Mg3Si2 (P43212)

The starting structure is a guess, made by putting other elements into a known structure and scaling its cell.

How was it computed?
We optimised the atoms and lattice with plane-wave r2SCAN in our DFT code, keeping the symmetry. We then ran the hybrid HSE06 (our DFT code) on the result. For comparison we relaxed it with PBEsol (our DFT code) and the machine-learned potential PET-MAD-S 1.6.

Computing times, on virtual CPUs of a shared AMD EPYC server
Method | k-points | One run
r2SCAN (our DFT code) | 7×7×3 | 84 s on 1 CPU
r2SCAN (VASP) | 7×7×3 | not given
PBEsol (our DFT code) | 7×7×3 | 47 s on 1 CPU
r2SCAN (our DFT code, second run) | 7×7×3 | 96 s on 1 CPU
MS-PBEl (VASP) | 7×7×3 | not given
HSE06 (our DFT code) | 7×7×3 | 82 s on 12 CPUs
HSE12s (our DFT code) | 7×7×3 | 64 s on 12 CPUs
PET-MAD-S 1.6 | n/a | under 1 s on 1 CPU
One run is the wall time to compute the 20-atom cell from scratch, at fixed geometry with those k-points, plus any analysis of its bands, orbitals and charges, which differs between methods.

HSE06 tends to make a metal's bands too wide and its moments too large, so a GGA is often nearer to measurement. The density of states is a broadened average over interpolated bands, and can be 20% or more from the value at the Fermi level itself.

Where are the atoms?
data_Mg3Si2
_symmetry_space_group_name_H-M 'P43212'
_symmetry_Int_Tables_number 96
_cell_length_a 5.251
_cell_length_b 5.251
_cell_length_c 13.589
_cell_angle_alpha 90
_cell_angle_beta 90
_cell_angle_gamma 90
loop_
_atom_site_label
_atom_site_fract_x
_atom_site_fract_y
_atom_site_fract_z
Mg1 0.1309 0.1309 0
Mg2 0.1204 0.5943 0.1345
Si1 0.1675 0.101 0.2

What is known of its stability?
At 0 K, PET-MAD-S 1.6 finds almost no stiffness against one strain.

What does the calculation predict?
Property | r2SCAN | HSE06 | PBEsol | PET-MAD-S 1.6
Formation energy (eV/atom) | −0.008 | n/a | −0.048 | −0.022
Volume per atom (Å³) | 18.74 | n/a | 18.62 | 18.76
Bulk modulus (GPa) | n/a | n/a | 59 | n/a
Density of states within 0.4 eV of E_F (states/eV per atom) | 0.27 | 0.23 | 0.32 | n/a
Highest phonon at Γ (cm⁻¹) | n/a | n/a | 378 | 385

It has no band gap in r2SCAN. It has none in HSE06 or HSE12s either.